Relaxed crystal structures

LaNiSnH (Pnma), relaxed in r2SCAN+rVV10:
{"group": "Pnma", "cell": {"a": 7.255, "b": 4.432, "c": 8.628}, "sites": [["La", "4c", 0.012, 0.25, 0.19], ["Ni", "4c", 0.2832, 0.25, 0.9054], ["Sn", "4c", 0.1542, 0.25, 0.565], ["H", "4c", 0.0673, 0.25, 0.9202]]}

La2NiSb (Pnma), relaxed in r2SCAN+rVV10:
{"group": "Pnma", "cell": {"a": 8.239, "b": 4.565, "c": 11.73}, "sites": [["La", "4c", 0.2186, 0.25, 0.9503], ["La", "4c", 0.4623, 0.25, 0.1994], ["Ni", "4c", 0.0634, 0.25, 0.5196], ["Sb", "4c", 0.3281, 0.25, 0.6572]]}

NiBi3 (Pnma), relaxed in r2SCAN+rVV10:
{"group": "Pnma", "cell": {"a": 8.841, "b": 4.139, "c": 11.42}, "sites": [["Bi", "4c", 0.3061, 0.25, 0.8872], ["Bi", "4c", 0.404, 0.25, 0.1734], ["Ni", "4c", 0.09, 0.25, 0.5174], ["Bi", "4c", 0.3829, 0.25, 0.5828]]}

La2NiI (Pnma), relaxed in r2SCAN+rVV10:
{"group": "Pnma", "cell": {"a": 17.126, "b": 4.06, "c": 6.847}, "sites": [["La", "4c", 0.1103, 0.25, 0.3473], ["La", "4c", 0.9169, 0.25, 0.146], ["Ni", "4c", 0.9932, 0.25, 0.6348], ["I", "4c", 0.2403, 0.25, 0.7002]]}

La2NiI (P63/mmc), relaxed in r2SCAN+rVV10:
{"group": "P6_3/mmc", "cell": {"a": 4.179, "c": 16.272}, "sites": [["La", "4f", "1/3", "2/3", 0.0919], ["Ni", "2a", 0, 0, 0], ["I", "2d", "1/3", "2/3", 0.75]]}

LaYNiI (Pnma), relaxed in r2SCAN+rVV10:
{"group": "Pnma", "cell": {"a": 15.896, "b": 4.073, "c": 7.034}, "sites": [["Y", "4c", 0.0949, 0.25, 0.4196], ["La", "4c", 0.9099, 0.25, 0.0865], ["Ni", "4c", 0.9973, 0.25, 0.736], ["I", "4c", 0.2519, 0.25, 0.0814]]}

Y2NiBr (Pnma), relaxed in r2SCAN+rVV10:
{"group": "Pnma", "cell": {"a": 16.962, "b": 3.883, "c": 6.162}, "sites": [["Y", "4c", 0.1229, 0.25, 0.3411], ["Y", "4c", 0.9342, 0.25, 0.1483], ["Ni", "4c", 0.987, 0.25, 0.6227], ["Br", "4c", 0.277, 0.25, 0.5809]]}

CaNiSiH (Pnma), relaxed in r2SCAN+rVV10:
{"group": "Pnma", "cell": {"a": 7.089, "b": 3.869, "c": 8.438}, "sites": [["Ca", "4c", 0.0161, 0.25, 0.1823], ["Ni", "4c", 0.2938, 0.25, 0.9238], ["Si", "4c", 0.1126, 0.25, 0.5423], ["H", "4c", 0.0747, 0.25, 0.9218]]}

CaNiSiH (P4/nmm), relaxed in r2SCAN+rVV10:
{"group": "P4/nmm", "origin": 2, "cell": {"a": 3.899, "c": 7.709}, "sites": [["Ca", "2c", 0.25, 0.25, 0.1535], ["Ni", "2b", 0.75, 0.25, 0.5], ["Si", "2c", 0.25, 0.25, 0.6453], ["H", "2a", 0.75, 0.25, 0]]}

La2NiI (P63/mmc), no spin, relaxed in r2SCAN+rVV10:
{"group": "P6_3/mmc", "cell": {"a": 4.179, "c": 16.272}, "sites": [["La", "4f", "1/3", "2/3", 0.0919], ["Ni", "2a", 0, 0, 0], ["I", "2d", "1/3", "2/3", 0.75]]}
